Relaxed structures from a DFT study of Li on Si's site in SiC (P63mc)

They can include metastable forms and reference structures, such as a clean host or a free molecule. Learned potentials proposed many of the starting structures, and made any amorphous part.

A periodic cell (C92LiSi91, charge -3), relaxed in r2SCAN:
184
Lattice="1.5389 7.9964 10.0772 10.7724 7.9964 0 -9.2335 10.6619 0" pbc="T T T"
C 1.537 2.666 1.887
C 0 5.33 1.886
C 3.078 5.335 1.889
C -4.618 7.999 1.887
C -1.539 7.997 1.886
C 1.537 7.997 1.885
C 4.613 7.997 1.888
C 7.696 7.995 1.885
C -6.156 10.662 1.888
C -3.075 10.659 1.89
C 0.002 10.662 1.886
C 3.08 10.662 1.885
C 6.16 10.661 1.888
C 9.235 10.662 1.886
C -4.619 13.326 1.888
C -1.544 13.325 1.888
C 1.54 13.329 1.885
C 4.623 13.326 1.889
C 7.695 13.332 1.889
C -3.078 15.993 1.885
C -0.001 15.992 1.886
C 3.079 15.993 1.887
C 1.539 18.658 2.048
Si -1.539 4.429 2.512
Si 1.539 4.43 2.514
Si -3.083 7.11 2.516
Si 0 7.104 2.519
Si 3.078 7.108 2.522
Si 6.168 7.113 2.51
Si 10.773 9.734 2.51
Si -4.629 9.78 2.514
Si -1.539 9.774 2.519
Si 1.541 9.773 2.519
Si 4.622 9.774 2.517
Si 7.708 9.765 2.512
Si -6.169 12.433 2.512
Si -3.082 12.439 2.517
Si 0 12.444 2.513
Si 3.079 12.444 2.513
Si 6.159 12.436 2.518
Si -4.616 15.104 2.513
Si -1.53 15.112 2.51
Si 1.539 15.119 2.509
Si 4.607 15.112 2.511
Si 0.035 17.789 2.508
Si 3.044 17.79 2.508
C 1.54 4.448 4.411
C 0 7.109 4.409
C 3.075 7.11 4.411
C -4.612 9.774 4.415
C -1.536 9.773 4.411
C 1.539 9.773 4.408
C 4.617 9.774 4.41
C 7.696 9.771 4.416
C -6.159 12.439 4.418
C -3.079 12.436 4.415
C 0 12.442 4.407
C 3.077 12.442 4.407
C 6.156 12.436 4.414
C 9.229 12.442 4.408
C -4.616 15.102 4.408
C -1.541 15.101 4.411
C 1.539 15.108 4.414
C 4.619 15.102 4.412
C 7.691 15.105 4.409
C -3.08 17.768 4.406
C -0.021 17.758 4.432
C 3.1 17.759 4.433
C 1.539 20.462 4.434
Si -0.003 5.331 5.04
Si -1.538 7.993 5.041
Si 4.617 7.993 5.04
Si -3.075 10.659 5.042
Si 0.004 10.664 5.04
Si 3.076 10.664 5.04
Si 6.157 10.656 5.042
Si 9.237 10.665 5.044
Si -4.621 13.327 5.039
Si -1.54 13.328 5.037
Si 1.539 13.333 5.035
Si 4.616 13.328 5.037
Si 7.695 13.327 5.039
Si -6.155 15.995 5.041
Si -3.079 15.994 5.034
Si -0.005 15.997 5.039
Si 3.082 15.998 5.039
Si 6.155 15.994 5.037
Si -1.54 18.652 5.041
Si 1.539 18.66 5.005
Si 4.616 18.655 5.043
Si 3.071 21.331 5.047
Si 1.538 7.996 5.062
C 1.539 7.997 6.931
C -3.071 10.66 6.929
C 0.004 10.669 6.91
C 3.074 10.669 6.91
C 6.15 10.659 6.93
C -4.613 13.327 6.928
C -1.538 13.327 6.925
C 1.539 13.33 6.924
C 4.615 13.328 6.925
C 7.689 13.326 6.926
C 10.764 13.327 6.912
C -6.147 15.993 6.912
C -3.076 15.993 6.923
C 0 15.99 6.931
C 3.077 15.99 6.931
C 6.154 15.995 6.926
C 9.229 15.986 6.911
C -4.613 18.653 6.911
C -1.543 18.66 6.931
C 1.541 18.66 6.919
C 4.623 18.662 6.935
C -0.006 21.325 6.934
C 3.082 21.331 6.937
Si -0.005 8.887 7.599
Si 3.083 8.888 7.6
Si -1.527 11.546 7.569
Si 1.54 11.542 7.558
Si 4.607 11.546 7.569
Si 7.689 11.549 7.563
Si -3.076 14.219 7.558
Si 0.001 14.215 7.56
Si 3.076 14.214 7.56
Si 6.154 14.217 7.559
Si 9.239 14.218 7.559
Si -7.695 16.875 7.6
Si -4.624 16.887 7.558
Si -1.541 16.883 7.558
Si 1.538 16.886 7.553
Si 4.616 16.883 7.559
Si 7.704 16.875 7.569
Si -3.087 19.541 7.572
Si 0.001 19.546 7.556
Si 6.164 19.547 7.563
Si 3.077 19.551 7.556
Si 1.537 22.222 7.57
Si 4.62 22.224 7.572
C 3.222 8.97 9.39
C 1.539 11.552 9.448
C 9.233 14.214 9.448
C -4.618 16.885 9.449
C 10.626 16.966 9.388
C 3.077 24.71 9.39
C -1.545 11.585 9.459
C 4.624 11.583 9.459
C -3.079 14.227 9.453
C 0.002 14.219 9.454
C 3.076 14.219 9.454
C 6.157 14.226 9.453
C -1.539 16.877 9.454
C 1.535 16.883 9.451
C 4.604 16.882 9.454
C 7.666 16.874 9.459
C -3.046 19.539 9.462
C 0.006 19.535 9.453
C 3.082 19.546 9.453
C 6.166 19.538 9.456
C -1.544 22.212 9.456
C 1.516 22.187 9.46
C 4.643 22.189 9.461
Li 1.54 7.997 10.06
Si -0.004 10.624 10.057
Si 3.083 10.625 10.058
Si -1.545 13.337 10.075
Si 1.539 13.312 10.073
Si 4.623 13.334 10.076
Si 7.705 13.335 10.07
Si -3.094 16.004 10.071
Si -0.003 15.992 10.074
Si 3.071 15.992 10.074
Si 6.15 15.999 10.076
Si 9.265 16.014 10.056
Si -4.648 18.684 10.058
Si -1.532 18.656 10.076
Si 1.544 18.66 10.073
Si 4.621 18.66 10.073
Si 7.709 18.651 10.071
Si -3.087 21.32 10.071
Si -0.005 21.315 10.074
Si 3.079 21.334 10.068
Si 6.162 21.316 10.075
Si 1.573 24.002 10.057
Si 4.582 24.005 10.057

A periodic cell (C92LiSi91, charge -1, atomic moments summing to 1.1 μB), relaxed in r2SCAN:
184
Lattice="1.5389 7.9964 10.0772 10.7724 7.9964 0 -9.2335 10.6619 0" pbc="T T T"
Si -1.528 2.687 0.014
Si -3.076 5.341 0.003
Si 0.006 5.33 0
Si 3.083 5.34 0.002
Si 6.153 5.33 0.002
Si -4.615 8.004 0
Si -1.536 7.997 0.001
Si 1.538 8 0.001
Si 4.612 7.999 0.004
Si 7.682 7.986 0.02
Si -3.069 10.663 0.002
Si 0.006 10.664 0.001
Si 3.081 10.663 0.002
Si 6.159 10.666 0.002
Si -1.542 13.322 0.003
Si 1.544 13.328 0.001
Si 4.626 13.326 0.003
Si -0.015 15.988 0.02
Si 3.101 15.994 0.013
C 1.537 2.663 1.886
C 0.001 5.332 1.89
C 3.077 5.333 1.892
C -4.617 7.998 1.89
C -1.538 7.998 1.89
C 1.538 7.998 1.889
C 4.615 7.997 1.892
C 7.689 7.993 1.9
C -6.159 10.661 1.886
C -3.076 10.659 1.892
C 0.002 10.663 1.89
C 3.08 10.665 1.89
C 6.159 10.664 1.89
C 9.234 10.666 1.896
C -4.619 13.324 1.889
C -1.542 13.326 1.891
C 1.54 13.33 1.889
C 4.622 13.329 1.891
C 7.696 13.331 1.891
C -3.08 15.991 1.891
C -0.007 15.99 1.9
C 3.081 15.992 1.895
C 1.517 18.647 2.03
Si -1.537 4.441 2.522
Si 1.539 4.432 2.517
Si -3.079 7.111 2.52
Si 0.001 7.107 2.521
Si 3.076 7.108 2.522
Si 6.156 7.106 2.524
Si 10.772 9.746 2.513
Si -4.626 9.779 2.517
Si -1.539 9.775 2.522
Si 1.541 9.774 2.52
Si 4.619 9.774 2.52
Si 7.698 9.771 2.522
Si -6.165 12.434 2.517
Si -3.081 12.436 2.52
Si 0 12.442 2.518
Si 3.08 12.444 2.519
Si 6.159 12.44 2.523
Si -4.619 15.1 2.518
Si -1.54 15.103 2.525
Si 1.538 15.11 2.52
Si 4.616 15.109 2.523
Si 0.013 17.777 2.531
Si 3.053 17.784 2.512
C 1.539 4.444 4.414
C 0 7.109 4.414
C 3.077 7.109 4.415
C -4.615 9.774 4.416
C -1.537 9.774 4.415
C 1.54 9.775 4.413
C 4.618 9.775 4.412
C 7.695 9.773 4.419
C -6.157 12.438 4.418
C -3.078 12.437 4.416
C 0.001 12.444 4.411
C 3.079 12.445 4.41
C 6.156 12.439 4.417
C 9.23 12.441 4.415
C -4.614 15.102 4.412
C -1.541 15.101 4.419
C 1.539 15.108 4.417
C 4.619 15.105 4.417
C 7.692 15.105 4.414
C -3.079 17.766 4.415
C -0.019 17.759 4.439
C 3.09 17.764 4.428
C 1.538 20.449 4.43
Si -0.002 5.33 5.034
Si -1.54 7.995 5.035
Si 1.54 7.999 5.043
Si 4.619 7.995 5.038
Si -3.078 10.661 5.039
Si 0.003 10.667 5.033
Si 3.079 10.668 5.037
Si 6.156 10.66 5.043
Si 9.236 10.662 5.043
Si -4.619 13.325 5.037
Si -1.54 13.327 5.04
Si 1.54 13.333 5.039
Si 4.618 13.33 5.041
Si 7.694 13.328 5.041
Si -6.153 15.992 5.032
Si -3.078 15.992 5.041
Si -0.004 15.994 5.046
Si 3.08 15.997 5.042
Si 6.155 15.996 5.04
Si -1.541 18.655 5.047
Si 1.537 18.657 5.024
Si 4.615 18.657 5.041
Si 3.075 21.325 5.042
C 1.546 8.001 6.939
C -3.075 10.664 6.929
C 0.003 10.672 6.915
C 3.077 10.673 6.91
C 6.154 10.662 6.931
C -4.613 13.328 6.927
C -1.537 13.329 6.928
C 1.541 13.332 6.927
C 4.618 13.332 6.928
C 7.693 13.328 6.93
C 10.767 13.324 6.917
C -6.146 15.99 6.915
C -3.073 15.992 6.929
C 0.003 15.99 6.934
C 3.079 15.995 6.932
C 6.156 15.997 6.928
C 9.229 15.989 6.918
C -4.609 18.653 6.911
C -1.538 18.66 6.934
C 1.542 18.661 6.928
C 4.622 18.662 6.932
C -0.001 21.325 6.932
C 3.082 21.327 6.933
Si -0.002 8.891 7.542
Si -7.691 16.875 7.542
Si 3.104 8.9 7.585
Si 7.693 11.549 7.562
Si -1.535 11.553 7.559
Si 1.545 11.551 7.556
Si 4.614 11.553 7.565
Si -3.076 14.218 7.559
Si 0.003 14.217 7.561
Si 3.079 14.219 7.56
Si 6.155 14.22 7.559
Si 9.235 14.216 7.558
Si -4.615 16.887 7.556
Si -1.535 16.883 7.561
Si 1.54 16.886 7.558
Si 4.616 16.885 7.559
Si 7.696 16.883 7.56
Si -3.079 19.544 7.567
Si 0.003 19.546 7.559
Si 3.08 19.549 7.559
Si 6.159 19.549 7.561
Si 1.539 22.212 7.562
Si 4.621 22.215 7.56
C 3.22 8.968 9.381
C 1.547 11.557 9.45
C 10.584 16.989 9.383
C 3.076 24.663 9.383
C -1.543 11.568 9.454
C 4.629 11.581 9.457
C -3.075 14.221 9.454
C 0.004 14.218 9.455
C 3.08 14.223 9.454
C 6.159 14.226 9.454
C 9.231 14.214 9.455
C -4.608 16.886 9.45
C -1.533 16.88 9.455
C 1.54 16.885 9.455
C 4.615 16.884 9.454
C 7.68 16.885 9.456
C -3.047 19.543 9.458
C 0.01 19.544 9.456
C 3.084 19.546 9.455
C 6.159 19.548 9.454
C -1.537 22.213 9.456
C 1.534 22.2 9.457
C 4.63 22.202 9.455
Li 1.612 8.039 10.054
Si 3.091 10.638 10.062
Si -4.632 18.683 10.063
Si -3.08 21.323 10.074

A periodic cell (C92LiSi91, charge +1, atomic moments summing to 1.1 μB), relaxed in r2SCAN:
184
Lattice="1.5389 7.9964 10.0772 10.7724 7.9964 0 -9.2335 10.6619 0" pbc="T T T"
Si -1.529 2.696 0.019
Si 1.541 2.706 0.014
Si -3.071 5.344 0.004
Si 0.002 5.345 0.002
Si 3.077 5.347 0.003
Si 6.145 5.327 0.001
Si -4.606 7.995 0.002
Si -1.535 8 0
Si 1.537 8.003 -0.001
Si 4.607 7.995 0.003
Si 7.673 7.975 0.018
Li -9.162 10.63 0.001
Si -6.126 10.644 0.017
Si -3.068 10.656 0.004
Si 0.003 10.664 0
Si 3.079 10.665 0
Si 6.158 10.664 0.002
Si -4.617 13.331 0.002
Si -1.551 13.32 0.003
Si 1.538 13.325 0.001
Si 4.631 13.323 0.004
Si -0.033 15.973 0.015
Si 3.109 15.979 0.017
C 1.54 2.673 1.894
C 0.001 5.337 1.89
C 3.077 5.336 1.889
C -4.613 7.997 1.889
C -1.537 8 1.889
C 1.54 8.001 1.887
C 4.615 7.998 1.889
C 7.687 7.994 1.895
C -6.149 10.661 1.895
C -3.076 10.662 1.889
C 0.001 10.665 1.888
C 3.081 10.665 1.887
C 6.16 10.664 1.887
C 9.233 10.671 1.896
C -4.619 13.327 1.888
C -1.543 13.326 1.889
C 1.539 13.331 1.886
C 4.622 13.328 1.889
C 7.696 13.332 1.888
C -3.081 15.992 1.888
C -0.006 15.989 1.895
C 3.083 15.989 1.895
C 1.532 18.663 2.119
Si -1.54 4.455 2.524
Si 1.54 4.453 2.524
Si -3.074 7.111 2.521
Si 0.003 7.115 2.519
Si 3.075 7.113 2.52
Si 6.146 7.104 2.523
Si -4.606 9.771 2.526
Si -1.536 9.776 2.52
Si 1.541 9.777 2.517
Si 4.618 9.776 2.518
Si 7.693 9.776 2.524
Si 10.772 9.809 2.538
Si -6.154 12.442 2.524
Si -3.079 12.438 2.521
Si 0 12.441 2.518
Si 3.08 12.443 2.516
Si 6.159 12.44 2.522
Si -4.62 15.104 2.519
Si -1.548 15.098 2.525
Si 1.538 15.102 2.523
Si 4.626 15.1 2.526
Si -0.03 17.754 2.538
Si 3.106 17.755 2.533
C 1.539 4.446 4.414
C 0.002 7.112 4.416
C 3.078 7.11 4.415
C -4.614 9.775 4.417
C -1.538 9.776 4.413
C 1.54 9.775 4.414
C 4.617 9.776 4.41
C 7.693 9.774 4.416
C -6.156 12.441 4.416
C -3.078 12.439 4.414
C 0 12.442 4.411
C 3.078 12.445 4.408
C 6.156 12.44 4.415
C 9.229 12.443 4.413
C -4.615 15.104 4.411
C -1.541 15.103 4.416
C 1.538 15.107 4.415
C 4.619 15.106 4.416
C 7.694 15.107 4.414
C -3.08 17.769 4.412
C -0.009 17.767 4.436
C 3.083 17.769 4.433
C 1.538 20.447 4.436
Si -0.004 5.332 5.03
Si -1.54 7.998 5.03
Si 1.541 7.999 5.034
Si 4.619 7.998 5.028
Si -3.075 10.663 5.039
Si 0.001 10.666 5.029
Si 3.078 10.67 5.026
Si 6.153 10.665 5.038
Si 9.226 10.67 5.044
Si -4.614 13.329 5.038
Si -1.539 13.326 5.038
Si 1.539 13.329 5.037
Si 4.617 13.329 5.037
Si 7.692 13.331 5.039
Si -6.151 15.994 5.029
Si -3.078 15.992 5.039
Si -0.003 15.986 5.045
Si 3.079 15.987 5.044
Si 6.156 15.995 5.04
Si -1.548 18.661 5.044
Si 1.537 18.661 5.043
Si 4.624 18.663 5.044
Si 3.083 21.332 5.045
C -3.075 10.663 6.928
C 0.003 10.672 6.917
C 3.079 10.677 6.911
C 6.154 10.664 6.928
C -4.613 13.327 6.926
C -1.537 13.33 6.926
C 1.54 13.333 6.926
C 4.617 13.333 6.925
C 7.691 13.328 6.928
C 10.762 13.322 6.912
C -6.145 15.989 6.914
C -3.075 15.993 6.927
C 0.001 15.994 6.93
C 3.078 15.997 6.93
C 6.154 15.996 6.927
C 9.228 15.989 6.918
C -4.607 18.655 6.913
C -1.538 18.659 6.929
C 1.54 18.662 6.929
C 4.619 18.662 6.929
C -0.004 21.324 6.929
C 3.079 21.327 6.931
C 1.544 7.995 6.955
Si -0.013 8.894 7.534
Si 3.1 8.904 7.527
Si 1.54 11.558 7.549
Si -7.697 16.854 7.529
Si -1.539 11.554 7.553
Si 4.619 11.559 7.552
Si 7.692 11.552 7.559
Si -3.076 14.216 7.557
Si 0.001 14.218 7.558
Si 3.079 14.22 7.558
Si 6.154 14.22 7.557
Si 9.23 14.214 7.551
Si -4.613 16.881 7.55
Si -1.537 16.882 7.558
Si 1.539 16.885 7.559
Si 4.617 16.885 7.559
Si 7.693 16.883 7.553
Si -3.075 19.549 7.554
Si 0.001 19.547 7.558
Si 3.079 19.548 7.56
Si 6.159 19.548 7.558
Si 1.535 22.209 7.555
Si 4.621 22.21 7.554
C 3.274 9.006 9.375
C 1.541 11.562 9.449
C 4.627 11.57 9.45
C 9.225 14.211 9.45
C 10.598 16.983 9.391
C 3.071 24.65 9.377
C -1.542 11.562 9.45
C -3.073 14.217 9.452
C 0.003 14.221 9.453
C 3.078 14.224 9.453
C 6.155 14.22 9.452
C -4.61 16.879 9.45
C -1.536 16.881 9.453
C 1.539 16.886 9.453
C 4.616 16.886 9.453
C 7.684 16.884 9.45
C 0 19.545 9.453
C 3.08 19.548 9.453
C 6.159 19.548 9.452
C -3.064 19.55 9.45
C -1.543 22.212 9.453
C 1.529 22.195 9.451
C 4.624 22.2 9.45

A periodic cell (C92LiSi91, charge -2, atomic moments summing to 0.5 μB), relaxed in r2SCAN:
184
Lattice="1.5389 7.9964 10.0772 10.7724 7.9964 0 -9.2335 10.6619 0" pbc="T T T"
Si -1.519 2.673 0.011
Si -3.076 5.34 0.002
Si 0.005 5.328 -0.001
Si 3.085 5.341 0.001
Si 4.613 7.999 0.001
Si 7.694 7.976 0.01
Li -9.157 10.649 0.027
Si -3.073 10.661 0
Si 6.167 10.658 0
Si -1.544 13.317 -0.001
Si 4.622 13.326 0
C 1.538 2.668 1.888
C 0.001 5.333 1.888
C 3.077 5.336 1.891
C -4.618 7.999 1.887
C -1.538 7.998 1.886
C 1.539 8 1.886
C 4.617 7.998 1.889
C 7.696 7.99 1.894
C -6.16 10.662 1.887
C -3.077 10.659 1.891
C 0.003 10.664 1.885
C 3.083 10.666 1.886
C 6.163 10.662 1.889
C 9.241 10.663 1.895
C -4.621 13.326 1.89
C -1.545 13.325 1.89
C 1.54 13.332 1.886
C 4.624 13.329 1.89
C 7.698 13.331 1.889
C -3.08 15.991 1.888
C -0.003 15.992 1.888
C 3.075 15.998 1.887
C 1.529 18.665 2.046
Si -1.535 4.437 2.521
Si 1.539 4.433 2.518
Si -3.081 7.111 2.516
Si 0.002 7.108 2.518
Si 3.078 7.11 2.52
Si 6.16 7.107 2.519
Si 10.779 9.738 2.524
Si -4.629 9.78 2.515
Si -1.538 9.776 2.516
Si 1.542 9.777 2.516
Si 4.622 9.775 2.518
Si 7.706 9.767 2.518
Si -6.167 12.434 2.516
Si -3.082 12.438 2.518
Si 0.001 12.445 2.513
Si 3.08 12.447 2.514
Si 6.16 12.439 2.519
Si -4.619 15.102 2.518
Si -1.533 15.108 2.515
Si 1.538 15.118 2.514
Si 4.608 15.115 2.513
Si 0.032 17.783 2.52
Si 3.043 17.792 2.513
C 1.54 4.449 4.414
C 0.001 7.11 4.409
C 3.077 7.111 4.41
C -4.612 9.774 4.415
C -1.536 9.774 4.41
C 1.541 9.774 4.407
C 4.617 9.775 4.41
C 7.696 9.772 4.417
C -6.157 12.44 4.419
C -3.078 12.437 4.415
C 0.001 12.443 4.407
C 3.079 12.444 4.406
C 6.156 12.438 4.414
C 9.229 12.443 4.412
C -4.617 15.103 4.411
C -1.542 15.1 4.414
C 1.538 15.108 4.416
C 4.619 15.103 4.412
C 7.692 15.105 4.41
C -3.081 17.768 4.411
C -0.02 17.758 4.436
C 3.095 17.762 4.433
C 1.54 20.461 4.439
Si -0.002 5.332 5.039
Si -1.539 7.994 5.032
Si 1.542 7.997 5.048
Si 4.617 7.995 5.04
Si -3.075 10.661 5.038
Si 0.005 10.666 5.031
Si 3.078 10.667 5.037
Si 6.156 10.659 5.042
Si 9.237 10.665 5.046
Si -4.62 13.327 5.04
Si -1.539 13.327 5.037
Si 1.54 13.332 5.036
Si 4.617 13.329 5.038
Si 7.694 13.327 5.04
Si -6.155 15.996 5.041
Si -3.079 15.992 5.038
Si -0.005 15.995 5.043
Si 3.08 15.997 5.04
Si 6.154 15.995 5.036
Si -1.541 18.653 5.045
Si 1.538 18.661 5.015
Si 4.616 18.657 5.041
Si 3.074 21.332 5.047
C 1.547 7.992 6.929
C -3.071 10.661 6.929
C 0.005 10.668 6.911
C 3.076 10.671 6.91
C 6.151 10.661 6.93
C -4.613 13.328 6.929
C -1.537 13.326 6.927
C 1.539 13.329 6.926
C 4.617 13.329 6.926
C 7.69 13.326 6.928
C 10.763 13.325 6.913
C -6.149 15.993 6.915
C -3.077 15.993 6.927
C -0.001 15.99 6.934
C 3.078 15.991 6.931
C 6.156 15.995 6.926
C 9.23 15.986 6.912
C -4.614 18.655 6.913
C -1.544 18.661 6.933
C 1.54 18.661 6.922
C 4.623 18.663 6.932
C -0.007 21.325 6.933
C 3.083 21.33 6.936
Si 0.005 8.88 7.541
Si 3.09 8.895 7.595
Si -1.53 11.548 7.56
Si 1.545 11.547 7.556
Si 4.61 11.549 7.569
Si 7.69 11.547 7.564
Si -3.076 14.219 7.559
Si 0.002 14.216 7.56
Si 3.079 14.216 7.559
Si 6.155 14.218 7.559
Si 9.237 14.211 7.556
Si -7.699 16.867 7.59
Si -4.623 16.888 7.559
Si -1.541 16.884 7.559
Si 1.539 16.887 7.554
Si 4.616 16.884 7.557
Si 7.7 16.879 7.558
Si -3.086 19.544 7.571
Si 0.001 19.545 7.558
Si 6.161 19.549 7.561
Si 3.077 19.551 7.557
Si 1.536 22.216 7.568
Si 4.62 22.221 7.569
C 3.212 8.977 9.389
C 10.592 16.98 9.374
C 3.062 24.716 9.387
C -1.536 11.564 9.455
C 1.548 11.556 9.45
C 4.627 11.585 9.46
C -3.074 14.22 9.454
C 0.004 14.219 9.455
C 3.079 14.222 9.454
C 6.159 14.227 9.454
C 9.23 14.204 9.45
C -4.62 16.886 9.451
C -1.539 16.878 9.454
C 1.54 16.883 9.451
C 4.614 16.885 9.451
C 7.684 16.88 9.454
C -3.053 19.541 9.461
C 0.005 19.536 9.454
C 3.085 19.546 9.452
C 6.169 19.543 9.456
C -1.544 22.209 9.457
C 1.518 22.186 9.459
C 4.636 22.197 9.459
Si 3.094 10.635 10.063
Si 7.697 13.325 10.076
Si -3.09 16.003 10.074
Si 0 15.995 10.075
Si 3.077 15.996 10.075
Si -4.646 18.683 10.061
Si 1.545 18.661 10.073
Si 4.622 18.662 10.074
Si -3.085 21.321 10.075
Si 3.079 21.331 10.071
Si 1.565 23.989 10.064
Si 4.585 24.008 10.063

A periodic cell (C92LiSi91, atomic moments summing to 1.7 μB), relaxed in r2SCAN:
184
Lattice="1.5389 7.9964 10.0772 10.7724 7.9964 0 -9.2335 10.6619 0" pbc="T T T"
Si -1.538 2.684 0.011
Si 1.537 2.687 0.011
Si -3.078 5.343 0.003
Si 0 5.337 0.002
Si 3.077 5.342 0.004
Si 6.149 5.329 0.001
Si -4.614 7.997 0.002
Si -1.538 7.998 0.001
Si 1.536 8 0
Si 4.607 7.997 0.003
Si 7.679 7.987 0.01
Si -6.138 10.652 0.013
Si -3.069 10.658 0.004
Si 0.003 10.663 0.001
Si 3.079 10.663 0
Si 6.159 10.661 0
Si -4.619 13.326 0.002
Si -1.548 13.321 0.003
Si 1.539 13.328 -0.001
Si 4.627 13.321 0.003
Si -0.018 15.985 0.012
Si 3.093 15.984 0.011
C 1.54 2.672 1.894
C 0 5.334 1.89
C 3.077 5.335 1.891
C -4.615 7.997 1.89
C -1.538 7.998 1.89
C 1.538 7.998 1.889
C 4.614 7.997 1.89
C 7.689 7.994 1.893
C -6.15 10.66 1.895
C -3.075 10.661 1.891
C 0.001 10.663 1.889
C 3.079 10.663 1.889
C 6.158 10.662 1.889
C 9.233 10.668 1.894
C -4.619 13.327 1.89
C -1.542 13.326 1.89
C 1.539 13.329 1.888
C 4.621 13.326 1.89
C 7.695 13.331 1.89
C -3.08 15.992 1.889
C -0.005 15.989 1.895
C 3.083 15.989 1.895
C 1.539 18.658 2.066
Si -1.541 4.447 2.522
Si 1.539 4.446 2.523
Si -3.078 7.11 2.521
Si 0.001 7.11 2.52
Si 3.076 7.11 2.522
Si 6.152 7.106 2.521
Si -4.612 9.773 2.524
Si -1.537 9.774 2.521
Si 1.54 9.774 2.519
Si 4.618 9.775 2.519
Si 7.696 9.773 2.521
Si 10.772 9.784 2.523
Si -6.157 12.439 2.522
Si -3.079 12.438 2.522
Si 0 12.441 2.518
Si 3.079 12.441 2.518
Si 6.158 12.438 2.521
Si -4.618 15.104 2.52
Si -1.543 15.102 2.523
Si 1.539 15.105 2.521
Si 4.62 15.102 2.523
Si -0.009 17.765 2.523
Si 3.087 17.765 2.523
C 1.539 4.446 4.415
C 0 7.11 4.415
C 3.076 7.109 4.415
C -4.614 9.774 4.417
C -1.538 9.774 4.414
C 1.539 9.774 4.414
C 4.616 9.774 4.413
C 7.694 9.773 4.417
C -6.157 12.439 4.418
C -3.079 12.438 4.416
C 0 12.442 4.412
C 3.077 12.442 4.411
C 6.155 12.438 4.416
C 9.23 12.441 4.414
C -4.617 15.104 4.413
C -1.541 15.103 4.416
C 1.539 15.106 4.416
C 4.618 15.104 4.416
C 7.693 15.105 4.414
C -3.08 17.768 4.413
C -0.009 17.765 4.429
C 3.087 17.765 4.429
C 1.538 20.447 4.429
Si -0.003 5.331 5.035
Si -1.541 7.996 5.034
Si 1.539 7.998 5.04
Si 4.618 7.996 5.034
Si -3.076 10.662 5.041
Si 0.001 10.666 5.034
Si 3.077 10.666 5.033
Si 6.155 10.662 5.04
Si 9.231 10.666 5.043
Si -4.617 13.327 5.039
Si -1.54 13.328 5.039
Si 1.538 13.329 5.038
Si 4.616 13.328 5.039
Si 7.693 13.329 5.04
Si -6.153 15.993 5.035
Si -3.079 15.993 5.039
Si -0.003 15.991 5.042
Si 3.08 15.991 5.043
Si 6.155 15.993 5.04
Si -1.543 18.657 5.042
Si 1.539 18.659 5.032
Si 4.62 18.659 5.043
Si 3.078 21.329 5.044
C 1.54 7.997 6.945
C -3.075 10.662 6.929
C 0.002 10.671 6.917
C 3.076 10.671 6.916
C 6.153 10.661 6.929
C -4.614 13.327 6.928
C -1.538 13.329 6.927
C 1.539 13.33 6.927
C 4.616 13.33 6.927
C 7.691 13.328 6.928
C 10.764 13.326 6.917
C -6.148 15.991 6.918
C -3.076 15.993 6.927
C 0 15.993 6.93
C 3.078 15.993 6.931
C 6.154 15.994 6.928
C 9.227 15.988 6.917
C -4.611 18.654 6.917
C -1.539 18.658 6.93
C 1.54 18.659 6.926
C 4.619 18.66 6.931
C -0.004 21.324 6.93
C 3.078 21.327 6.933
Si -0.013 8.893 7.547
Si 3.091 8.894 7.546
Si -7.695 16.866 7.549
Si -1.537 11.553 7.559
Si 1.539 11.553 7.555
Si 4.615 11.553 7.558
Si 7.691 11.551 7.561
Si -3.077 14.217 7.559
Si 0 14.217 7.56
Si 3.077 14.217 7.56
Si 6.154 14.218 7.559
Si 9.232 14.216 7.556
Si -4.616 16.882 7.556
Si -1.538 16.882 7.56
Si 1.539 16.884 7.559
Si 4.616 16.883 7.56
Si 7.693 16.881 7.559
Si -3.077 19.546 7.56
Si 0.001 19.547 7.558
Si 3.078 19.548 7.559
Si 6.158 19.547 7.56
Si 1.536 22.213 7.56
Si 4.62 22.213 7.56
C 3.257 8.99 9.387
C 10.596 16.983 9.388
C 3.077 24.675 9.39
C -1.546 11.569 9.454
C 1.539 11.559 9.452
C 4.624 11.569 9.454
C -3.077 14.219 9.454
C 0.001 14.22 9.455
C 3.077 14.22 9.455
C 6.154 14.22 9.454
C 9.226 14.212 9.452
C -4.612 16.88 9.453
C -1.537 16.88 9.455
C 1.538 16.884 9.454
C 4.611 16.883 9.455
C 7.676 16.88 9.454
C -3.059 19.545 9.456
C 0.003 19.544 9.454
C 3.079 19.547 9.454
C 6.159 19.544 9.454
C -1.543 22.212 9.455
C 1.527 22.197 9.455
C 4.629 22.196 9.454
Li 1.54 7.995 10.025
